Relaxed structures from a DFT study of Cu substituting for Co at the Σ5 (310)[001] symmetric tilt grain boundary in fluorite CoSi2

They can include metastable forms and reference structures, such as a clean host or a free molecule. Learned potentials proposed many of the starting structures, and made any amorphous part.

A bicrystal and its third vector (Co57CuSi116), relaxed in r2SCAN:
174
Lattice="10.6311 0 -0.002 0 8.4046 -0.001 -0.0046 -0.003 24.8378" pbc="T T T"
Co 2.725 0.779 0.029
Si 3.654 7.066 0.007
Co 8.014 0.845 0.066
Si 0.059 6.962 0.959
Si 1.294 2.664 1.146
Si 9.298 2.702 1.142
Si 6.72 2.501 1.175
Si 3.933 2.686 1.155
Co 5.467 6.504 1.217
Co 7.833 4.401 1.833
Si 4.04 0.042 1.968
Si 6.634 0.029 1.981
Si 9.235 0.231 1.964
Si 1.419 0.254 1.955
Co 2.624 4.32 1.968
Co 5.312 1.773 2.719
Co 10.605 1.849 2.803
Si 1.354 5.992 2.816
Si 9.26 5.996 2.782
Si 3.97 5.965 2.872
Si 6.68 6.005 3.003
Si 9.236 3.528 3.613
Co 2.654 7.715 3.631
Si 1.336 3.507 3.662
Si 3.982 3.471 3.665
Si 6.613 3.48 3.653
Co 8.002 7.721 3.671
Co 10.598 5.187 4.444
Si 1.317 0.985 4.488
Si 3.995 0.98 4.494
Si 6.624 0.973 4.495
Si 9.306 1.001 4.51
Co 5.303 5.148 4.551
Co 2.66 2.647 5.34
Co 7.947 2.662 5.318
Si 1.318 6.861 5.322
Si 3.979 6.863 5.334
Si 9.302 6.868 5.349
Si 6.637 6.871 5.372
Si 1.323 4.358 6.138
Co -0.002 0.143 6.173
Co 5.308 0.148 6.194
Si 3.963 4.329 6.204
Si 6.644 4.338 6.21
Si 9.283 4.352 6.152
Si 1.32 1.825 7.02
Si 9.286 1.827 7.016
Co 2.649 6.032 7.021
Co 7.971 6.034 7.035
Si 3.974 1.82 7.053
Si 6.639 1.828 7.055
Co 0 3.532 7.823
Si 1.323 7.715 7.839
Co 5.307 3.528 7.899
Si 3.989 7.695 7.869
Si 6.62 7.695 7.886
Si 9.288 7.733 7.85
Co 2.621 0.951 8.748
Si 1.3 5.229 8.676
Si 3.933 5.173 8.709
Si 6.685 5.168 8.717
Si 9.338 5.235 8.67
Co 7.967 0.961 8.756
Si 1.307 2.677 9.498
Si 3.926 2.702 9.501
Si 9.297 2.669 9.469
Si 6.667 2.718 9.565
Co 5.306 6.809 9.632
Co 10.628 7.002 9.561
Si 3.992 0.121 10.337
Si 6.614 0.127 10.38
Co 2.544 4.348 10.442
Co 8.131 4.369 10.394
Si 1.293 0.273 10.541
Si 9.297 0.268 10.54
Si 1.373 6.198 11.123
Si 9.228 6.227 11.131
Co 5.225 1.873 11.162
Si 3.904 6.05 11.182
Si 6.717 5.999 11.184
Co 10.587 2.082 11.285
Co 10.612 4.646 11.973
Si 4.075 3.703 12.191
Cu 6.495 3.731 12.261
Si 3.423 1.223 12.405
Si 7.036 1.332 12.432
Si 1.723 3.093 12.375
Si 8.834 3.148 12.401
Co 2.622 7.539 12.499
Co 7.938 7.615 12.476
Si 10.584 1.407 13.371
Si 1.313 5.684 13.565
Si 9.317 5.722 13.568
Si 6.721 5.84 13.599
Si 3.924 5.882 13.591
Co 5.21 1.881 13.651
Co 2.782 4.009 14.262
Co 7.946 4.075 14.372
Si 1.389 8.146 14.395
Si 9.211 8.139 14.399
Si 3.996 8.369 14.414
Si 6.595 8.377 14.405
Si 1.365 2.4 15.193
Si 9.254 2.404 15.22
Co 0.007 6.531 15.231
Co 5.308 6.639 15.153
Si 6.647 2.423 15.347
Si 3.953 2.397 15.422
Si 1.388 4.868 16.043
Co 2.619 0.677 16.088
Co 7.977 0.683 16.077
Si 4.007 4.921 16.079
Si 6.62 4.926 16.096
Si 9.263 4.885 16.076
Co 0.012 3.21 16.843
Si 1.314 7.395 16.931
Si 3.995 7.427 16.933
Si 6.623 7.424 16.929
Si 9.309 7.408 16.926
Co 5.307 3.252 17.003
Co 2.674 5.736 17.747
Si 1.315 1.532 17.762
Si 3.977 1.525 17.796
Si 6.64 1.539 17.777
Si 9.306 1.54 17.754
Co 7.953 5.748 17.76
Si 9.294 4.038 18.55
Si 1.326 4.043 18.569
Si 6.644 4.082 18.646
Co 0.001 8.256 18.6
Co 5.313 8.255 18.627
Si 3.971 4.07 18.653
Si 1.338 6.567 19.442
Si 9.294 6.575 19.44
Co 2.642 2.361 19.451
Co 7.97 2.378 19.452
Si 3.979 6.574 19.49
Si 6.65 6.585 19.485
Si 9.293 0.69 20.247
Co 10.605 4.864 20.233
Si 1.347 0.659 20.276
Si 3.997 0.707 20.319
Si 6.632 0.708 20.308
Co 5.302 4.889 20.356
Si 1.267 3.153 21.087
Si 3.913 3.235 21.133
Si 6.682 3.236 21.138
Si 9.321 3.168 21.112
Co 2.662 7.428 21.196
Co 8.017 7.456 21.181
Si 1.307 5.733 21.868
Si 6.724 5.701 21.922
Si 9.322 5.714 21.932
Co 10.619 1.359 21.983
Co 5.303 1.616 22.058
Si 3.948 5.65 22.08
Co 2.443 4.032 22.8
Si 4.018 8.305 22.806
Si 6.645 8.308 22.776
Co 8.066 4.048 22.875
Si 1.343 8.113 22.994
Si 9.341 8.099 23
Si 1.394 2.164 23.541
Si 9.241 2.179 23.532
Si 6.72 2.342 23.605
Si 3.924 2.528 23.613
Co 5.438 6.554 23.565
Co 0.067 6.281 23.721
Co 10.598 3.727 24.389
Si 6.366 4.629 24.647
Co 4.03 4.779 24.666
Si 1.788 5.143 24.815
Si 8.86 5.297 24.767
Si 7.237 7.141 24.816
